Relaxed structures from a DFT study of these cases:
- a Si vacancy with added 2 H near the interface of SiO2 on 4H-SiC(11-20)
- a Si vacancy near the interface of SiO2 on 4H-SiC(11-20)

They can include metastable forms and reference structures, such as a clean host or a free molecule. Learned potentials proposed many of the starting structures, and made any amorphous part.

A periodic cell (C80H5O57Si106, charge +1), relaxed in r2SCAN:
248
Lattice="10.6618 0 0 0 10.0772 0 0.455 0.5969 26.1351" pbc="T T T"
C 8.105 2.121 0.513
Si 2.807 0.165 0.606
C 2.826 2.085 0.577
C 4.555 7.085 0.65
Si 6.345 7.632 0.646
C 6.42 9.527 0.603
Si 8.121 0.221 0.698
Si 4.574 5.196 0.704
C 10.053 7.229 0.729
C 1.089 9.521 0.744
Si 1.022 2.64 0.754
Si 6.333 2.732 0.754
C 0.934 4.537 0.767
C 6.339 4.604 0.802
Si 9.922 5.36 0.767
Si 1.177 7.677 0.864
Si 5.451 0.159 2.147
Si 9.022 2.737 2.12
Si 0.126 0.181 2.206
C 5.464 2.046 2.249
Si 3.7 2.676 2.171
C 3.687 4.56 2.23
C 7.272 7.115 2.211
Si 3.723 7.721 2.232
Si 9.047 7.779 2.214
C 3.677 9.624 2.186
C 9.015 9.666 2.219
C 0.121 2.063 2.253
C 9.029 4.628 2.257
Si 1.914 5.168 2.27
Si 7.25 5.231 2.291
C 1.986 7.039 2.352
Si 2.805 0.176 3.732
Si 8.129 0.204 3.744
C 2.797 2.067 3.734
C 8.136 2.096 3.713
Si 6.383 7.741 3.747
C 6.359 9.624 3.717
Si 1.015 2.686 3.779
Si 6.353 2.689 3.77
C 1.018 4.567 3.807
C 6.351 4.58 3.804
Si 4.581 5.205 3.766
Si 9.91 5.218 3.791
C 4.615 7.106 3.765
C 9.918 7.122 3.772
Si 1.036 7.729 3.785
C 1.03 9.617 3.754
Si 0.132 0.181 5.29
Si 5.471 0.176 5.274
C 0.132 2.07 5.322
C 5.467 2.068 5.311
Si 3.689 2.688 5.281
Si 9.015 2.699 5.282
C 3.691 4.58 5.311
C 9.018 4.586 5.324
Si 1.919 5.199 5.317
Si 7.241 5.214 5.324
C 1.937 7.095 5.311
C 7.256 7.111 5.301
Si 3.715 7.736 5.29
Si 9.018 7.744 5.293
C 3.693 9.62 5.285
C 9.015 9.633 5.294
Si 0.991 7.725 6.744
Si 2.809 0.175 6.825
Si 8.13 0.182 6.834
C 2.797 2.07 6.832
C 8.129 2.075 6.836
Si 6.35 2.694 6.849
Si 4.582 5.212 6.843
C 4.601 7.106 6.83
C 9.909 7.107 6.846
Si 6.376 7.738 6.834
C 1.022 9.611 6.842
C 6.354 9.625 6.83
Si 1.02 2.69 6.858
C 1.022 4.594 6.87
C 6.354 4.584 6.865
Si 9.899 5.208 6.853
C 5.457 2.08 8.395
C 10.793 2.07 8.407
Si 3.676 2.695 8.377
Si 9.011 2.693 8.386
C 3.676 4.608 8.393
C 9.022 4.584 8.394
Si 1.892 5.186 8.409
Si 7.244 5.213 8.397
C 7.257 7.111 8.382
C 1.95 7.154 8.391
Si 3.78 7.736 8.374
Si 9.027 7.741 8.388
H 1.628 8.217 8.441
C 3.689 9.617 8.379
C 9.014 9.625 8.383
Si 5.469 10.261 8.378
Si 10.782 10.256 8.391
C 2.789 2.065 9.91
C 8.122 2.072 9.928
Si 6.345 2.694 9.946
C 6.36 4.583 9.939
Si 4.587 5.21 9.94
Si 9.904 5.204 9.935
C 4.604 7.103 9.915
C 9.915 7.103 9.933
Si 6.381 7.737 9.925
C 1.014 9.614 9.944
C 6.348 9.626 9.923
Si 2.802 10.249 9.933
Si 8.124 10.256 9.927
Si 1.014 2.691 9.958
C 1.027 4.594 9.951
Si 0.984 7.726 10.073
Si 3.719 7.724 11.45
C 5.447 2.073 11.49
C 10.776 2.089 11.52
Si 3.672 2.683 11.45
Si 9 2.695 11.475
C 3.699 4.567 11.472
C 9.032 4.583 11.468
Si 1.934 5.202 11.505
Si 7.254 5.211 11.479
C 1.943 7.098 11.502
C 7.279 7.11 11.455
Si 9.04 7.743 11.487
C 3.681 9.609 11.468
C 9.007 9.629 11.465
Si 5.449 10.259 11.47
Si 10.778 10.27 11.499
C 2.738 2.04 12.927
C 4.65 7.041 12.916
C 8.086 2.053 13.005
C 6.379 4.576 13.031
Si 4.599 5.163 13.026
Si 9.948 5.234 12.991
C 9.954 7.119 13.02
Si 6.385 7.745 12.975
C 0.999 9.625 13.026
C 6.306 9.635 13.002
Si 2.767 10.239 13.011
Si 8.083 10.234 13.007
Si 1.02 2.728 13.084
Si 6.332 2.693 13.055
C 1.08 4.624 13.066
Si 1.071 7.75 13.058
Si 3.858 7.685 14.422
Si 3.569 2.598 14.46
Si 8.973 2.736 14.46
C 9.036 4.615 14.494
Si 7.286 5.304 14.515
C 7.261 7.164 14.516
C 3.72 9.526 14.5
C 8.988 9.563 14.485
Si 10.696 10.224 14.538
C 5.357 2.043 14.582
C 10.719 2.041 14.604
C 3.725 4.502 14.606
Si 1.994 5.328 14.626
C 2.076 7.209 14.558
Si 9.018 7.707 14.553
Si 5.45 10.226 14.603
H 8.495 9.941 15.389
H 2.863 2.08 15.646
O 0.958 5.053 15.845
O 4.76 7.262 15.751
O 3.062 9.481 15.826
O 5.464 2.695 15.896
O 6.435 5.006 15.874
Si 10.013 5.314 15.941
O 9.703 6.926 15.869
O 0.562 9.469 15.883
O 6.202 9.466 15.851
O 8.443 2.34 15.975
O 0.331 2.434 16.01
Si 4.986 4.288 16.016
Si 6.296 7.819 15.997
Si 1.786 8.41 15.993
Si 9.673 2.801 16.965
O 9.591 4.422 17.236
O 4.348 4.624 17.443
O 6.949 7.476 17.441
O 1.654 7.596 17.365
O 9.67 2.051 18.356
Si 7.171 8.119 18.931
Si 4.551 4.275 19.004
Si 1.734 7.785 18.969
O 8.615 8.869 18.973
O 5.861 9.052 19.142
O 3.315 8.023 19.218
O 4 2.803 19.282
O 6.121 4.316 19.359
O 0.638 8.918 19.361
O 3.708 10.421 19.62
Si 9.309 2.1 19.931
O 3.747 5.312 19.918
O 1.398 6.466 19.854
Si 4.412 9.016 19.856
Si 9.839 9.201 20.008
Si 3.297 1.737 20.241
O 1.706 1.989 20.241
O 7.756 2.436 20.164
O 7.203 7.08 20.16
O 9.688 0.65 20.484
O 10.163 3.2 20.742
Si 6.874 3.688 20.651
Si 2.463 5.696 20.815
Si 0.99 2.969 21.309
O 7.747 4.853 21.332
O 1.745 4.391 21.419
O 9.723 8.378 21.384
O 4.608 8.637 21.413
Si 7.181 6.336 21.597
O 3.711 1.78 21.801
O 5.799 3.247 21.751
O 3.019 6.608 22.038
O 5.66 6.339 22.168
Si 4.419 7.357 22.383
Si 4.997 2.203 22.661
O 1.012 2.283 22.788
O 8.112 6.985 22.75
Si 8.989 8.339 22.814
O 5.901 0.918 22.974
O 7.996 9.569 23.128
Si 7.193 0.657 23.907
O 8.08 2.022 23.92
O 4.433 7.891 23.907
O 4.54 2.892 24.039
O 10.045 3.773 24.043
O 10.139 8.273 23.961
Si 0.86 3.125 24.155
O 2.224 4.017 24.338
O 7.591 4.559 24.426
Si 8.645 3.302 24.728
Si 3.642 3.668 25.11
Si 3.97 8.355 25.366
Si 10.307 8.982 25.391
O 6.478 10.473 25.372
O 4.318 5.098 25.524
Si 7.77 5.799 25.486
O 7.453 7.424 25.457
O 0.977 9.954 25.517
O 3.878 9.994 25.473
O 9.158 10.119 25.52
O 0.759 2.449 25.632
H 6.014 2.882 25.731
O 9.379 5.655 25.67
O 2.482 7.744 25.69
H 1.916 5.529 26.03

A periodic cell (C80H5O57Si106, charge +1), relaxed in r2SCAN:
248
Lattice="10.6618 0 0 0 10.0772 0 0.455 0.5969 26.1351" pbc="T T T"
C 8.104 2.121 0.511
Si 2.805 0.165 0.593
C 2.825 2.086 0.573
C 4.552 7.085 0.648
Si 6.344 7.632 0.646
C 6.42 9.527 0.6
Si 8.121 0.221 0.696
Si 4.573 5.196 0.701
C 10.05 7.229 0.731
C 1.087 9.521 0.74
Si 1.021 2.642 0.752
Si 6.332 2.733 0.751
C 0.933 4.538 0.767
C 6.337 4.604 0.801
Si 9.921 5.361 0.768
Si 1.175 7.677 0.872
Si 5.452 0.159 2.141
Si 9.021 2.738 2.118
Si 0.124 0.181 2.202
C 5.463 2.047 2.246
Si 3.7 2.678 2.164
C 3.685 4.56 2.228
C 7.27 7.116 2.212
Si 3.719 7.718 2.231
Si 9.046 7.779 2.218
C 3.678 9.623 2.169
C 9.015 9.666 2.217
C 0.12 2.064 2.251
C 9.027 4.628 2.257
Si 1.911 5.17 2.272
Si 7.249 5.232 2.29
C 1.982 7.041 2.361
Si 2.8 0.177 3.698
Si 8.13 0.204 3.741
C 2.796 2.068 3.728
C 8.136 2.096 3.712
Si 6.381 7.739 3.75
C 1.028 9.617 3.75
C 6.361 9.624 3.712
Si 1.011 2.689 3.778
Si 6.355 2.692 3.765
C 1.016 4.569 3.809
C 6.35 4.58 3.803
Si 4.58 5.204 3.764
Si 9.908 5.221 3.792
C 4.613 7.103 3.763
C 9.912 7.123 3.776
Si 1.033 7.725 3.807
C 3.708 9.606 5.235
Si 0.123 0.176 5.285
Si 5.482 0.18 5.263
C 0.128 2.066 5.318
C 5.467 2.07 5.308
Si 3.692 2.698 5.271
Si 9.015 2.703 5.28
C 3.688 4.585 5.312
C 9.017 4.589 5.325
Si 1.909 5.207 5.326
Si 7.24 5.218 5.324
C 1.919 7.104 5.34
C 7.246 7.115 5.307
Si 3.699 7.715 5.286
Si 9.02 7.739 5.306
C 9.011 9.631 5.293
Si 2.77 0.174 6.669
Si 8.137 0.183 6.834
C 2.799 2.058 6.822
C 8.128 2.077 6.836
Si 6.352 2.702 6.845
Si 4.576 5.214 6.85
C 4.572 7.122 6.848
Si 6.359 7.736 6.842
C 1.025 9.617 6.837
C 6.354 9.627 6.828
Si 1.011 2.694 6.854
C 1.022 4.58 6.868
C 6.351 4.59 6.864
Si 9.904 5.215 6.856
C 9.908 7.113 6.851
Si 1.019 7.724 6.856
Si 5.507 0.203 8.375
H 3.013 0.397 8.423
C 5.461 2.082 8.396
C 10.794 2.073 8.408
Si 3.686 2.7 8.377
Si 9.011 2.699 8.386
C 3.682 4.582 8.394
C 9.02 4.587 8.394
Si 1.902 5.205 8.406
Si 7.244 5.218 8.397
C 1.896 7.107 8.403
C 7.246 7.115 8.383
Si 3.657 7.697 8.38
Si 9.024 7.735 8.389
C 3.714 9.621 8.354
C 9.023 9.627 8.383
Si 10.798 10.262 8.392
C 2.788 2.055 9.926
C 8.121 2.075 9.93
C 6.356 4.589 9.94
Si 4.58 5.211 9.935
Si 9.909 5.214 9.932
C 4.577 7.118 9.903
C 9.914 7.11 9.929
Si 6.364 7.736 9.919
C 6.344 9.628 9.924
Si 8.13 10.257 9.928
Si 1.002 2.699 9.964
Si 6.347 2.702 9.95
C 1.026 4.582 9.952
Si 1.021 7.723 9.951
C 1.01 9.621 9.954
Si 2.738 10.261 10.119
C 5.447 2.076 11.494
C 10.771 2.086 11.525
Si 3.675 2.696 11.464
Si 8.999 2.7 11.478
C 3.695 4.573 11.473
C 9.03 4.587 11.466
Si 1.924 5.213 11.495
Si 7.252 5.216 11.478
C 1.924 7.108 11.475
C 7.27 7.114 11.451
Si 3.701 7.7 11.457
Si 9.043 7.739 11.475
C 3.695 9.594 11.52
C 9 9.627 11.469
Si 5.459 10.265 11.48
Si 10.765 10.266 11.508
C 2.736 2.042 12.935
C 4.647 7.039 12.921
C 8.085 2.054 13.008
C 6.377 4.577 13.032
Si 4.597 5.162 13.029
Si 9.946 5.237 12.989
C 9.948 7.12 13.016
Si 1.067 7.746 13.036
Si 6.383 7.743 12.974
C 0.995 9.626 13.032
C 6.305 9.636 13.009
Si 8.083 10.235 13.012
Si 1.015 2.732 13.086
Si 6.334 2.696 13.061
C 1.078 4.627 13.064
Si 2.758 10.242 13.054
Si 3.854 7.681 14.427
Si 3.569 2.601 14.468
Si 8.972 2.738 14.462
C 9.035 4.616 14.494
Si 7.286 5.304 14.516
C 7.26 7.164 14.515
Si 9.018 7.706 14.55
C 3.72 9.524 14.526
C 8.986 9.562 14.49
Si 10.693 10.224 14.544
C 5.357 2.044 14.587
C 10.718 2.042 14.608
C 3.722 4.503 14.609
Si 1.989 5.33 14.623
C 2.071 7.21 14.551
Si 5.45 10.226 14.613
H 8.491 9.938 15.394
H 2.862 2.077 15.652
O 0.956 5.053 15.844
O 4.761 7.256 15.752
O 5.458 2.697 15.902
O 6.435 5.005 15.875
Si 10.011 5.315 15.94
O 9.702 6.927 15.868
O 0.567 9.471 15.886
O 3.068 9.464 15.851
O 6.204 9.463 15.858
O 8.441 2.342 15.977
O 0.329 2.435 16.013
Si 4.984 4.292 16.019
Si 6.297 7.814 15.998
Si 1.78 8.401 15.995
Si 9.671 2.803 16.968
O 9.59 4.425 17.237
O 4.346 4.628 17.445
O 6.949 7.468 17.441
O 1.643 7.584 17.366
O 9.667 2.052 18.358
Si 7.169 8.112 18.931
Si 4.548 4.276 19.006
Si 1.727 7.78 18.969
O 8.611 8.864 18.973
O 5.858 9.043 19.141
O 3.308 8.024 19.215
O 3.988 2.808 19.284
O 6.118 4.311 19.359
O 0.633 8.914 19.361
O 3.715 10.423 19.616
Si 9.306 2.097 19.932
O 3.748 5.317 19.919
O 1.395 6.462 19.856
Si 4.408 9.012 19.854
Si 9.835 9.197 20.008
Si 3.294 1.733 20.24
O 1.701 1.978 20.243
O 7.753 2.432 20.166
O 7.201 7.074 20.16
O 9.683 0.646 20.484
O 10.161 3.195 20.745
Si 6.871 3.685 20.651
Si 2.461 5.692 20.815
Si 0.988 2.962 21.309
O 7.743 4.848 21.335
O 1.747 4.383 21.414
O 9.72 8.375 21.385
O 4.6 8.632 21.411
Si 7.178 6.332 21.599
O 5.793 3.244 21.748
O 3.707 1.774 21.8
O 3.014 6.603 22.041
O 5.657 6.337 22.167
Si 4.414 7.353 22.383
Si 4.993 2.199 22.66
O 1.011 2.28 22.789
O 8.108 6.983 22.752
Si 8.986 8.336 22.816
O 5.899 0.915 22.973
O 7.994 9.568 23.128
Si 7.191 0.656 23.905
O 8.077 2.021 23.918
O 4.427 7.885 23.906
O 4.536 2.89 24.036
O 10.043 3.773 24.04
O 10.136 8.269 23.962
Si 0.858 3.125 24.154
O 2.221 4.019 24.335
O 7.59 4.56 24.426
Si 8.644 3.302 24.726
Si 3.639 3.67 25.107
Si 3.966 8.353 25.364
Si 10.306 8.98 25.391
O 6.476 10.472 25.37
O 4.318 5.098 25.521
Si 7.77 5.799 25.486
O 7.452 7.424 25.457
O 0.975 9.953 25.514
O 3.873 9.993 25.461
O 9.157 10.118 25.517
O 0.757 2.45 25.631
H 6.013 2.882 25.729
O 9.379 5.656 25.669
O 2.479 7.743 25.697
H 1.915 5.532 26.031

A periodic cell (C80H5O57Si106, net moment 1 μB), relaxed in r2SCAN:
248
Lattice="10.6618 0 0 0 10.0772 0 0.455 0.5969 26.1351" pbc="T T T"
C 8.099 2.123 0.514
Si 2.8 0.166 0.614
C 2.819 2.087 0.58
C 6.414 9.53 0.605
Si 8.115 0.221 0.704
Si 4.566 5.198 0.712
C 4.547 7.087 0.652
C 10.045 7.23 0.731
Si 6.339 7.634 0.652
C 1.082 9.522 0.748
Si 1.015 2.643 0.762
Si 6.325 2.734 0.76
C 0.927 4.539 0.771
C 6.331 4.606 0.806
Si 9.915 5.362 0.775
Si 1.17 7.678 0.88
Si 9.015 2.739 2.129
Si 0.123 0.18 2.216
Si 5.444 0.161 2.151
C 5.457 2.049 2.25
Si 3.693 2.678 2.179
C 3.679 4.562 2.233
C 7.264 7.118 2.211
Si 3.715 7.723 2.241
Si 9.042 7.78 2.223
C 3.671 9.627 2.188
C 9.01 9.668 2.22
C 0.115 2.064 2.255
C 9.021 4.63 2.259
Si 1.906 5.171 2.281
Si 7.243 5.235 2.299
C 1.979 7.041 2.364
Si 2.8 0.177 3.741
Si 8.124 0.205 3.75
C 2.791 2.069 3.735
C 8.128 2.098 3.713
C 6.352 9.627 3.713
Si 1.008 2.687 3.788
Si 6.346 2.695 3.776
C 1.011 4.569 3.812
C 6.342 4.585 3.805
Si 4.57 5.211 3.776
Si 9.904 5.221 3.798
C 4.602 7.111 3.768
C 9.915 7.123 3.771
Si 1.034 7.726 3.815
Si 6.372 7.744 3.754
C 1.028 9.615 3.756
Si 0.132 0.172 5.298
Si 5.469 0.185 5.276
C 0.123 2.059 5.316
C 5.46 2.076 5.311
Si 3.681 2.694 5.288
Si 9.013 2.701 5.284
C 3.681 4.584 5.314
C 9.008 4.587 5.321
Si 1.904 5.206 5.338
Si 7.235 5.223 5.327
C 7.257 7.117 5.287
Si 3.692 7.738 5.301
Si 9.013 7.743 5.295
C 3.689 9.624 5.29
C 9.015 9.634 5.289
C 1.915 7.104 5.351
Si 2.793 0.179 6.83
Si 8.139 0.19 6.831
C 2.791 2.072 6.83
C 8.13 2.082 6.835
C 4.622 7.098 6.79
C 9.876 7.11 6.834
Si 0.97 7.733 6.839
Si 6.395 7.756 6.836
C 1.016 9.618 6.848
C 6.37 9.647 6.811
Si 1.007 2.679 6.855
Si 6.351 2.704 6.852
C 0.999 4.556 6.857
C 6.348 4.591 6.864
Si 4.57 5.215 6.854
Si 9.893 5.212 6.854
Si 5.498 0.196 8.379
C 5.468 2.095 8.396
C 10.787 2.064 8.408
Si 3.677 2.697 8.378
Si 9.014 2.697 8.387
C 3.664 4.603 8.393
C 9.017 4.583 8.395
Si 1.854 5.16 8.408
Si 7.244 5.216 8.399
C 1.662 7.021 8.407
C 7.263 7.105 8.383
H 2.697 7.34 8.411
Si 9.02 7.735 8.391
Si 4.315 7.969 8.371
C 9.012 9.627 8.383
C 3.689 9.693 8.379
Si 10.789 10.251 8.393
C 2.782 2.067 9.912
C 8.123 2.079 9.931
Si 6.345 2.704 9.945
C 6.353 4.59 9.941
Si 4.574 5.212 9.931
Si 9.897 5.21 9.937
C 9.879 7.108 9.949
Si 6.398 7.755 9.926
C 1.007 9.623 9.941
C 6.363 9.649 9.942
Si 2.784 10.252 9.928
Si 8.133 10.264 9.932
Si 1.002 2.682 9.965
C 1.004 4.558 9.964
C 4.623 7.097 9.951
Si 0.967 7.735 9.972
Si 3.663 2.689 11.445
Si 3.693 7.726 11.44
C 5.44 2.082 11.49
C 10.766 2.079 11.528
Si 8.997 2.698 11.476
C 3.688 4.572 11.469
C 9.021 4.584 11.472
Si 1.918 5.211 11.486
Si 7.247 5.22 11.479
C 1.918 7.108 11.464
C 7.278 7.116 11.47
Si 9.034 7.744 11.488
C 3.676 9.613 11.463
C 9.005 9.63 11.471
Si 5.445 10.268 11.47
Si 10.778 10.262 11.493
C 2.731 2.043 12.926
C 4.636 7.046 12.914
C 8.076 2.056 13.008
C 6.368 4.581 13.033
Si 4.587 5.169 13.017
Si 9.941 5.238 12.986
C 9.949 7.121 13.024
Si 1.068 7.749 13.028
Si 6.372 7.749 12.97
C 0.996 9.625 13.026
C 6.298 9.64 13.006
Si 2.761 10.24 13.003
Si 8.077 10.236 13.003
Si 1.012 2.731 13.077
Si 6.323 2.699 13.052
C 1.072 4.628 13.062
Si 3.849 7.688 14.415
Si 3.559 2.601 14.454
Si 8.966 2.739 14.456
C 9.027 4.619 14.495
Si 7.276 5.309 14.512
C 2.067 7.212 14.547
C 7.252 7.169 14.517
Si 9.012 7.71 14.548
C 3.715 9.529 14.496
C 8.981 9.566 14.484
Si 10.691 10.224 14.53
C 5.348 2.047 14.581
C 10.712 2.043 14.602
C 3.715 4.505 14.603
Si 1.982 5.332 14.615
Si 5.442 10.229 14.6
H 8.49 9.945 15.389
H 2.858 2.086 15.645
O 0.95 5.061 15.842
O 4.749 7.268 15.752
O 3.049 9.485 15.822
O 5.459 2.701 15.896
O 6.425 5.014 15.876
Si 10.004 5.319 15.934
O 9.69 6.93 15.874
O 0.551 9.472 15.884
O 6.191 9.472 15.857
O 8.438 2.345 15.977
O 0.326 2.436 16.012
Si 4.976 4.294 16.005
Si 6.286 7.824 15.99
Si 1.774 8.412 15.976
Si 9.67 2.808 16.959
O 9.589 4.428 17.237
O 4.342 4.626 17.441
O 6.932 7.484 17.443
O 1.651 7.604 17.359
O 9.663 2.061 18.356
Si 7.161 8.125 18.927
Si 4.546 4.278 18.997
Si 1.728 7.79 18.958
O 8.607 8.873 18.977
O 3.309 8.026 19.221
O 5.855 9.063 19.152
O 3.998 2.806 19.285
O 6.115 4.32 19.36
O 0.632 8.92 19.361
O 3.695 10.425 19.623
O 1.394 6.47 19.845
Si 9.304 2.107 19.928
O 3.742 5.312 19.916
Si 4.403 9.021 19.858
Si 9.833 9.206 20.007
Si 3.292 1.742 20.244
O 1.702 1.998 20.245
O 7.752 2.442 20.17
O 7.192 7.086 20.158
O 9.684 0.656 20.481
O 10.157 3.205 20.744
Si 6.867 3.694 20.653
Si 2.458 5.702 20.808
Si 0.983 2.977 21.313
O 7.738 4.862 21.333
O 1.736 4.4 21.416
O 9.721 8.387 21.387
O 4.596 8.645 21.417
Si 7.172 6.345 21.597
O 3.709 1.782 21.802
O 5.792 3.254 21.753
O 3.011 6.615 22.032
O 5.652 6.349 22.168
Si 4.408 7.365 22.388
Si 4.993 2.208 22.666
O 8.106 6.996 22.745
O 1.008 2.291 22.79
Si 8.985 8.348 22.817
O 5.9 0.926 22.974
O 7.991 9.579 23.123
Si 7.191 0.665 23.912
O 8.076 2.03 23.919
O 4.415 7.895 23.91
O 4.531 2.897 24.04
O 10.04 3.777 24.043
O 10.133 8.28 23.963
Si 0.855 3.132 24.162
O 2.22 4.022 24.336
O 7.588 4.565 24.427
Si 8.641 3.308 24.738
Si 3.635 3.671 25.119
Si 3.961 8.357 25.376
Si 10.301 8.985 25.399
O 6.473 10.477 25.371
O 4.313 5.101 25.526
Si 7.763 5.801 25.495
O 7.444 7.426 25.456
O 0.968 9.96 25.52
O 3.87 9.997 25.475
O 9.148 10.121 25.518
O 0.754 2.454 25.634
H 6.011 2.889 25.733
O 9.373 5.658 25.672
O 2.472 7.748 25.698
H 1.91 5.533 26.036

A periodic cell (C80H5O57Si106, net moment 1 μB), relaxed in r2SCAN:
248
Lattice="10.6618 0 0 0 10.0772 0 0.455 0.5969 26.1351" pbc="T T T"
C 8.099 2.119 0.516
Si 2.8 0.162 0.615
C 2.819 2.083 0.578
C 6.415 9.525 0.61
Si 8.115 0.217 0.707
Si 4.567 5.193 0.71
C 4.548 7.083 0.654
C 10.046 7.227 0.736
Si 6.34 7.629 0.657
Si 1.015 2.638 0.763
Si 6.326 2.73 0.762
C 0.929 4.535 0.771
C 6.333 4.602 0.807
Si 9.917 5.357 0.777
C 1.082 9.518 0.751
Si 1.171 7.674 0.883
Si 9.016 2.735 2.13
Si 0.121 0.176 2.219
Si 5.444 0.156 2.157
Si 3.693 2.673 2.176
C 3.681 4.558 2.23
C 7.265 7.114 2.217
Si 3.716 7.718 2.244
Si 9.042 7.776 2.229
C 3.671 9.621 2.19
C 9.009 9.664 2.224
C 5.458 2.044 2.251
C 0.115 2.06 2.256
C 9.023 4.626 2.261
Si 1.908 5.167 2.28
Si 7.245 5.23 2.3
C 1.979 7.037 2.367
Si 2.797 0.169 3.742
C 2.789 2.058 3.727
C 8.128 2.094 3.715
C 6.352 9.624 3.722
Si 8.123 0.201 3.754
Si 1.009 2.683 3.788
Si 6.346 2.689 3.778
C 1.013 4.565 3.811
C 6.345 4.58 3.806
Si 4.576 5.21 3.771
Si 9.906 5.217 3.799
C 4.606 7.109 3.77
C 9.912 7.119 3.779
Si 1.032 7.722 3.819
Si 6.374 7.741 3.763
C 1.023 9.611 3.76
Si 0.129 0.169 5.305
Si 5.46 0.175 5.285
C 0.121 2.057 5.316
C 5.459 2.069 5.315
Si 3.676 2.696 5.271
Si 9.014 2.696 5.285
C 3.681 4.57 5.294
C 9.015 4.585 5.325
Si 1.908 5.201 5.332
Si 7.242 5.219 5.327
C 1.919 7.099 5.346
C 7.251 7.114 5.308
Si 3.694 7.728 5.307
Si 9.021 7.74 5.312
C 3.684 9.62 5.3
C 9.009 9.628 5.297
Si 8.127 0.174 6.839
Si 2.776 0.252 6.804
C 2.778 2.121 6.808
C 8.132 2.066 6.833
Si 1.002 2.7 6.849
Si 4.598 5.156 6.815
C 4.607 7.037 6.798
Si 6.357 7.731 6.845
C 6.339 9.623 6.838
Si 6.364 2.7 6.851
C 1.005 4.573 6.858
C 6.37 4.573 6.859
Si 9.902 5.219 6.859
C 9.911 7.115 6.851
Si 1.029 7.731 6.867
C 1.027 9.623 6.854
Si 5.494 0.252 8.379
C 5.485 2.122 8.395
C 10.79 2.073 8.407
Si 3.678 2.682 8.378
Si 9.012 2.693 8.387
C 3.688 4.582 8.393
C 9.02 4.584 8.394
Si 1.87 5.16 8.407
Si 7.245 5.207 8.398
C 1.873 7.043 8.401
C 7.246 7.105 8.381
Si 3.697 7.237 8.375
Si 9.024 7.736 8.389
H 3.695 8.857 8.367
C 9.012 9.623 8.382
C 3.678 9.982 8.378
Si 10.79 10.256 8.392
C 2.77 2.116 9.935
C 8.125 2.063 9.931
Si 6.359 2.699 9.946
C 6.376 4.572 9.945
Si 9.907 5.218 9.93
C 4.61 7.033 9.944
C 9.918 7.113 9.926
Si 1.031 7.732 9.938
Si 6.363 7.73 9.915
C 1.018 9.628 9.932
C 6.333 9.623 9.915
Si 8.121 10.248 9.922
Si 2.769 0.247 9.953
Si 0.998 2.702 9.969
C 1.011 4.574 9.962
Si 4.602 5.153 9.97
C 7.276 7.112 11.447
Si 3.698 7.715 11.434
C 5.44 2.074 11.486
C 10.766 2.078 11.527
Si 3.66 2.691 11.463
Si 9 2.693 11.473
C 3.69 4.558 11.491
C 9.031 4.583 11.466
Si 1.924 5.208 11.49
Si 7.256 5.216 11.477
C 1.926 7.104 11.466
Si 9.046 7.74 11.467
C 3.672 9.609 11.45
C 9.002 9.624 11.461
Si 5.438 10.258 11.46
Si 10.778 10.258 11.483
C 2.731 2.031 12.937
C 4.643 7.045 12.91
C 8.078 2.052 13.004
Si 6.325 2.693 13.048
C 6.374 4.577 13.031
Si 4.595 5.168 13.023
Si 9.946 5.233 12.982
C 9.949 7.116 13.012
Si 1.068 7.744 13.021
Si 6.378 7.746 12.96
C 0.994 9.62 13.02
C 6.3 9.636 12.995
Si 2.761 10.231 13.001
Si 8.079 10.232 12.996
Si 1.014 2.725 13.077
C 1.077 4.623 13.063
Si 3.853 7.684 14.411
Si 3.562 2.596 14.46
Si 8.967 2.734 14.454
C 9.032 4.614 14.491
Si 7.282 5.304 14.509
C 2.07 7.208 14.542
C 7.256 7.164 14.508
Si 9.015 7.705 14.538
C 3.717 9.523 14.492
C 8.982 9.561 14.477
Si 10.691 10.219 14.524
C 5.351 2.043 14.579
C 10.712 2.038 14.6
C 3.72 4.502 14.607
Si 1.987 5.328 14.615
Si 5.445 10.225 14.592
H 8.49 9.938 15.381
H 2.867 2.087 15.657
O 4.754 7.263 15.747
O 0.955 5.057 15.843
O 3.052 9.482 15.818
O 6.195 9.467 15.847
O 5.468 2.698 15.893
O 6.431 5.013 15.874
Si 10.009 5.316 15.93
O 9.695 6.927 15.864
O 0.553 9.467 15.878
O 8.438 2.343 15.974
O 0.327 2.431 16.01
Si 4.983 4.29 16.006
Si 6.291 7.819 15.983
Si 1.777 8.408 15.972
Si 9.67 2.805 16.956
O 9.591 4.426 17.233
O 4.35 4.621 17.442
O 6.938 7.481 17.437
O 1.653 7.601 17.355
O 9.662 2.06 18.354
Si 7.164 8.118 18.924
Si 4.551 4.274 18.999
Si 1.73 7.785 18.955
O 8.609 8.868 18.977
O 5.857 9.055 19.149
O 3.31 8.023 19.219
O 3.999 2.804 19.288
O 6.12 4.314 19.363
O 0.633 8.914 19.361
O 3.702 10.422 19.619
O 1.397 6.464 19.841
Si 9.307 2.104 19.926
O 3.748 5.312 19.915
Si 4.406 9.017 19.856
Si 9.835 9.201 20.007
Si 3.295 1.737 20.244
O 1.704 1.991 20.245
O 7.755 2.437 20.173
O 7.194 7.078 20.154
O 9.688 0.653 20.477
O 10.162 3.202 20.741
Si 6.87 3.689 20.656
Si 2.462 5.698 20.806
Si 0.987 2.972 21.311
O 7.739 4.857 21.337
O 1.742 4.395 21.412
O 9.723 8.386 21.389
O 4.597 8.642 21.416
Si 7.173 6.342 21.596
O 3.711 1.775 21.802
O 5.793 3.247 21.754
O 3.012 6.612 22.031
O 5.653 6.347 22.167
Si 4.409 7.362 22.388
Si 4.994 2.202 22.667
O 8.106 6.994 22.744
O 1.01 2.289 22.789
Si 8.986 8.345 22.819
O 5.9 0.919 22.979
O 7.992 9.575 23.127
Si 7.191 0.66 23.917
O 8.075 2.026 23.922
O 4.415 7.891 23.91
O 4.531 2.893 24.039
O 10.039 3.772 24.043
O 10.133 8.275 23.966
Si 0.855 3.129 24.161
O 2.221 4.019 24.335
O 7.589 4.562 24.429
Si 8.641 3.304 24.74
Si 3.635 3.667 25.118
Si 3.962 8.353 25.378
Si 10.301 8.98 25.403
O 6.473 10.472 25.375
O 4.315 5.097 25.523
Si 7.765 5.797 25.498
O 7.447 7.422 25.462
O 0.968 9.955 25.523
O 3.87 9.992 25.477
O 9.148 10.116 25.522
O 0.755 2.451 25.633
H 6.011 2.886 25.734
O 9.375 5.654 25.674
O 2.472 7.745 25.701
H 1.91 5.528 26.036
